Relaxed surfaces of NaSiSe2 (P2/c)

Miller indices refer to the conventional cell with roughly a = 8.9 Å, b = 8.0 Å, c = 12.9 Å, beta = 119.2°. A slab's termination, or an adsorbate's site, needn't be the most stable one. Unless it was free, the lattice is the bulk crystal's, which may come from another functional.

A (100) slab (16 Na, 32 Se and 16 Si atoms), relaxed in r2SCAN+rVV10 with the first 28 atoms held:
64
Lattice="7.9511 0 0 0 13.0192 0 0 0 30.4691" pbc="T T F"
Si 0.154 0.058 12.482
Si 6.191 3.291 12.488
Si 7.797 6.568 12.482
Si 1.76 9.8 12.488
Se 1.971 1.09 13.164
Se 4.28 4.158 13.222
Se 5.98 7.6 13.164
Se 3.671 10.667 13.222
Se 6.168 1.1 13.291
Se 0.15 4.39 13.316
Se 1.783 7.61 13.291
Se 7.801 10.899 13.316
Na 3.976 2.177 15.235
Na 5.953 5.432 15.235
Na 3.976 8.687 15.235
Na 1.998 11.941 15.235
Se 3.671 0.197 17.247
Se 1.783 3.254 17.178
Se 0.15 6.474 17.153
Se 4.28 6.706 17.247
Se 6.168 9.763 17.178
Se 7.801 12.984 17.153
Se 5.98 3.264 17.305
Se 1.971 9.774 17.305
Si 1.76 1.063 17.981
Si 7.797 4.296 17.987
Si 6.191 7.573 17.981
Si 0.154 10.806 17.987
Na 3.875 4.698 7.813
Na 4.077 11.208 7.813
Se 0.176 2.138 9.345
Se 4.305 2.345 9.324
Se 7.776 8.648 9.345
Se 3.646 8.854 9.324
Se 6.19 5.404 9.369
Se 1.762 11.914 9.369
Se 1.955 5.425 9.588
Se 5.996 11.934 9.588
Si 6.188 3.183 10.138
Si 1.764 9.692 10.138
Si 0.148 6.502 10.168
Si 7.803 13.011 10.168
Na 2.223 3.221 11.319
Na 5.728 9.73 11.319
Na 3.982 0.033 11.353
Na 3.969 6.542 11.353
Na 5.766 1.115 19.124
Na 2.185 7.625 19.124
Na 3.971 4.337 19.198
Na 3.98 10.846 19.198
Si 1.809 1.119 20.322
Si 0.145 4.454 20.297
Si 6.143 7.628 20.322
Si 7.806 10.963 20.297
Se 1.944 5.525 20.988
Se 6.007 12.035 20.988
Se 3.73 1.915 21.08
Se 6.163 5.443 21.144
Se 4.222 8.424 21.08
Se 1.789 11.953 21.144
Se 7.852 2.26 21.151
Se 0.099 8.77 21.151
Na 2.129 3.414 22.742
Na 5.822 9.924 22.742

A (010) slab (16 Na, 32 Se and 16 Si atoms), relaxed in r2SCAN+rVV10 with the first 24 atoms held:
64
Lattice="8.9544 0 0 2.6239 11.3765 0 0 0 30.7222" pbc="T T F"
Si 6.336 2.309 13.145
Si 8.408 3.379 13.145
Se 6.699 0.004 13.169
Se 8.044 5.684 13.169
Na 2.895 2.844 13.383
Se 3.65 5.745 13.357
Se 4.763 11.32 13.357
Na 4.207 8.532 13.58
Se 5.273 2.709 15.056
Se 9.471 2.979 15.056
Na 0 0 15.361
Na 4.477 0 15.361
Na 1.312 5.688 15.361
Na 5.789 5.688 15.361
Se 2.108 8.397 15.666
Se 6.306 8.667 15.666
Na 7.372 2.844 17.142
Na 8.684 8.532 17.339
Se 6.815 0.057 17.366
Se 7.929 5.631 17.366
Se 3.534 5.692 17.554
Si 3.17 7.997 17.577
Si 5.243 9.068 17.577
Se 4.879 11.372 17.554
Na 5.239 6.383 7.527
Se 2.219 8.081 7.514
Se 6.309 8.968 7.6
Na 8.745 8.379 8.976
Na 7.444 2.724 9.345
Se 7.737 5.565 9.262
Se 9.387 11.331 9.366
Si 3.111 7.944 9.479
Si 5.183 9.055 9.469
Se 2.171 0.003 9.575
Se 3.4 5.606 9.672
Se 5.09 2.858 11.247
Si 6.811 6.127 11.174
Si 10.527 10.825 11.169
Na 7.124 11.273 11.227
Se 0.728 2.816 11.258
Se 6.413 8.42 11.444
Se 10.859 8.542 11.45
Si 1.012 0.487 11.509
Si 4.701 5.193 11.52
Si 6.801 6.175 19.213
Si 10.491 10.882 19.202
Se 9.578 2.732 19.278
Se 5.07 2.854 19.272
Si 1.021 0.439 19.548
Na 1.335 5.585 19.495
Se 6.517 8.504 19.464
Se 10.879 8.546 19.475
Si 4.737 5.137 19.553
Se 7.96 5.691 21.148
Se 9.189 11.294 21.05
Si 6.277 2.256 21.243
Si 8.348 3.366 21.253
Se 3.598 5.643 21.356
Na 4.278 8.412 21.377
Se 4.572 11.253 21.461
Na 2.956 2.69 21.746
Se 9.475 3.28 23.122
Na 8.404 0.695 23.195
Se 5.385 2.393 23.208

A (100) slab (16 Na, 32 Se and 16 Si atoms), relaxed in r2SCAN+rVV10 with the first 28 atoms held:
64
Lattice="7.9511 0 0 0 13.0192 0 0 0 28.5503" pbc="T T F"
Na 3.976 0 11.322
Na 2.195 3.255 11.322
Na 3.976 6.51 11.322
Na 5.757 9.764 11.322
Si 0.154 0.058 12.482
Si 6.191 3.291 12.488
Si 7.797 6.568 12.482
Si 1.76 9.8 12.488
Se 1.971 1.09 13.164
Se 4.28 4.158 13.222
Se 5.98 7.6 13.164
Se 3.671 10.667 13.222
Se 6.168 1.1 13.291
Se 0.15 4.39 13.316
Se 1.783 7.61 13.291
Se 7.801 10.899 13.316
Na 3.976 2.177 15.235
Na 5.953 5.432 15.235
Na 3.976 8.687 15.235
Na 1.998 11.941 15.235
Se 3.671 0.197 17.247
Se 1.783 3.254 17.178
Se 0.15 6.474 17.153
Se 4.28 6.706 17.247
Se 6.168 9.763 17.178
Se 7.801 12.984 17.153
Se 5.98 3.264 17.305
Se 1.971 9.774 17.305
Na 6.051 1.041 7.488
Na 3.853 4.476 7.486
Na 1.9 7.551 7.488
Na 4.098 10.985 7.486
Se 0.152 2.121 9.299
Se 4.288 2.358 9.321
Se 6.165 5.405 9.294
Se 7.799 8.631 9.299
Se 3.663 8.867 9.321
Se 1.786 11.914 9.294
Se 1.943 5.418 9.44
Se 6.008 11.927 9.44
Si 6.179 3.224 10.149
Si 1.772 9.734 10.149
Si 0.123 6.458 10.164
Si 7.828 12.967 10.164
Si 1.755 1.071 18.02
Si 7.801 4.301 18.003
Si 6.196 7.581 18.02
Si 0.15 10.811 18.003
Na 4.037 4.363 19.163
Na 3.914 10.872 19.163
Na 5.665 1.073 19.255
Na 2.286 7.583 19.255
Si 0.125 4.404 20.322
Si 7.826 10.914 20.322
Si 1.693 1.192 20.354
Si 6.258 7.702 20.354
Se 3.549 2.13 21.102
Se 7.69 2.228 21.09
Se 2.032 5.238 21.056
Se 4.402 8.64 21.102
Se 0.262 8.738 21.09
Se 5.919 11.748 21.056
Se 6.196 5.519 21.154
Se 1.755 12.028 21.154

A (001) slab (8 Na, 16 Se and 8 Si atoms), relaxed in r2SCAN+rVV10 with the first 16 atoms held:
32
Lattice="7.9511 0 0 0 8.9544 0 0 0 24.4009" pbc="T T F"
Si 6.191 0.546 10.232
Se 4.28 8.438 10.632
Se 0.15 3.876 10.745
Na 2.195 1.583 10.767
Na 5.953 6.06 10.767
Se 0.15 8.243 10.79
Se 4.28 3.682 10.902
Si 6.191 2.619 11.303
Si 7.797 7.913 13.098
Na 3.976 0 13.611
Se 1.971 2.14 13.555
Se 6.168 2.255 13.607
Na 3.976 4.477 13.611
Se 1.783 6.699 13.616
Se 5.98 6.815 13.668
Si 0.154 1.042 14.125
Se 1.91 5.795 6.91
Si 7.933 5.064 7.551
Se 6.068 6.128 7.643
Se 2.086 1.946 7.95
Na 4.119 3.947 7.942
Se 6.417 1.426 8.105
Na 2.371 8.131 8.351
Si 0.201 2.938 8.501
Si 1.682 5.957 15.97
Se 3.669 5.04 16.332
Se 7.911 0.489 16.404
Si 1.922 8.215 16.421
Na 1.952 2.776 16.547
Na 5.819 6.986 16.528
Se 7.865 4.924 16.686
Se 3.742 0.345 16.77

A (10-1) slab (16 Na, 32 Se and 16 Si atoms), relaxed in r2SCAN+rVV10 with the first 36 atoms held:
64
Lattice="7.9511 0 0 0 11.6751 0 0 0 32.3049" pbc="T T F"
Na 5.953 1.409 11.79
Se 1.783 4.329 11.807
Na 5.757 7.247 11.79
Se 1.783 10.166 11.773
Se 5.98 10.088 11.874
Si 1.76 6.493 12.679
Si 7.797 10.397 13.071
Se 3.671 6.644 13.805
Se 0.15 0.897 13.912
Na 3.976 3.825 13.971
Se 7.801 6.753 14.03
Na 3.976 9.663 13.971
Se 4.28 1.006 14.137
Si 0.154 8.928 14.871
Si 6.191 1.158 15.263
Se 6.168 3.322 16.135
Se 1.971 9.237 16.069
Na 2.195 0.403 16.152
Se 1.971 3.244 16.236
Na 1.998 6.241 16.152
Se 6.168 9.16 16.17
Si 6.191 11.324 17.042
Si 0.154 3.553 17.434
Se 4.28 11.475 18.167
Na 3.976 2.819 18.334
Se 7.801 5.728 18.275
Na 3.976 8.656 18.334
Se 0.15 11.585 18.393
Se 3.671 5.838 18.5
Si 7.797 2.085 19.234
Si 1.76 5.989 19.626
Se 5.98 2.393 20.431
Se 1.783 2.316 20.532
Na 5.757 5.235 20.515
Se 1.783 8.153 20.498
Na 5.953 11.072 20.515
Se 1.884 5.201 7.489
Na 1.963 2.425 7.586
Se 6.082 4.765 7.687
Si 6.203 2.382 8.047
Si 0.103 5.437 8.729
Se 4.282 1.736 9.131
Na 4.45 10.558 9.385
Na 3.878 4.834 9.625
Se 7.751 7.64 9.584
Se 0.004 1.964 9.697
Se 3.644 7.854 9.771
Si 7.774 4.085 10.588
Si 1.728 7.976 10.855
Se 5.95 4.35 11.814
Se 5.907 8.187 20.988
Si 1.706 4.465 21.425
Si 0.056 8.391 21.933
Na 4.002 1.57 22.388
Se 3.591 4.502 22.64
Se 7.724 4.767 22.764
Se 7.93 10.474 22.813
Se 3.704 10.46 23.034
Na 3.327 7.427 23.066
Si 5.677 9.449 23.098
Si 7.941 6.949 23.763
Se 5.881 7.628 24.609
Na 1.833 4.413 24.877
Se 1.536 7.121 25.304
